Crystal record: Hf4GaAlN2 (P-6m2)

Hf4GaAlN2 was derived from Ti4GaAlN2 (P-6m2; itself a constructed crystal) by replacing Ti by Hf.

How was it computed?
We optimised the atoms and lattice with plane-wave r2SCAN in our DFT code, keeping the symmetry. For comparison we relaxed it with PBEsol (our DFT code).

Computing times, on virtual CPUs of a shared Intel Xeon server
Method | k-points | One run
r2SCAN (our DFT code) | 13×13×3 | 2.5 min on 1 CPU
PBEsol (our DFT code) | 13×13×3 | 96 s on 1 CPU
OFR2 (VASP) | 13×13×3 | not given
r2SCAN+SOC (our DFT code) | 13×13×3 | 4.3 min on 4 CPUs
HSE06 (our DFT code) | 11×11×3 | 2 min on 8 CPUs
One run is the wall time to compute the 8-atom cell from scratch, at fixed geometry with those k-points, plus any analysis of its bands, orbitals and charges, which differs between methods.

The resistivity is only the part that phonons cause in a perfect, ordered crystal, by the Boltzmann equation with harmonic phonons and no thermal expansion. In tests, half of 74 compounds measured 1.1 to 2 times r2SCAN's value, or 1.2 to 2.1 times PBEsol's, in part from their defects. A quarter measured more, carbides often several times as much, and a few about a third less than was computed. Spin-orbit coupling is left out, and can matter with Hf: in tests with Ta, W, Re, Ir and Pt, leaving it out put the resistivity 4 to 36% low. The mean over directions is the inverse of the mean conductivity, and is near a polycrystal's value.

Where are the atoms?
The crystal is hexagonal (P-6m2). Its primitive cell in POSCAR format:
Hf4GaAlN2
1.0
3.194 0 0
-1.597 2.7661 0
0 0 14.0393
N Al Hf Ga
2 1 4 1
Direct
0.6667 0.3333 0.2462
0.6667 0.3333 0.7538
0.3333 0.6667 0.5
0 0 0.3375
0 0 0.6625
0.3333 0.6667 0.1566
0.3333 0.6667 0.8434
0 0 0

What does the calculation predict?
Property | Method and value
Formation energy (eV/atom) | r2SCAN gives −1.193, PBEsol gives −1.196
Volume per atom (Å³) | r2SCAN gives 15.50, PBEsol gives 15.27
Resistivity from phonons at 300 K (mean over directions), in μΩ cm | r2SCAN gives 23.4, PBEsol gives 22.3
Bulk modulus (GPa) | PBEsol gives 167

It has no band gap in r2SCAN, and the states at the Fermi level are mainly Hf d. It has none in HSE06 either.

What is known of its stability?
At 0 K, r2SCAN finds no imaginary vibration in a supercell of 400 atoms.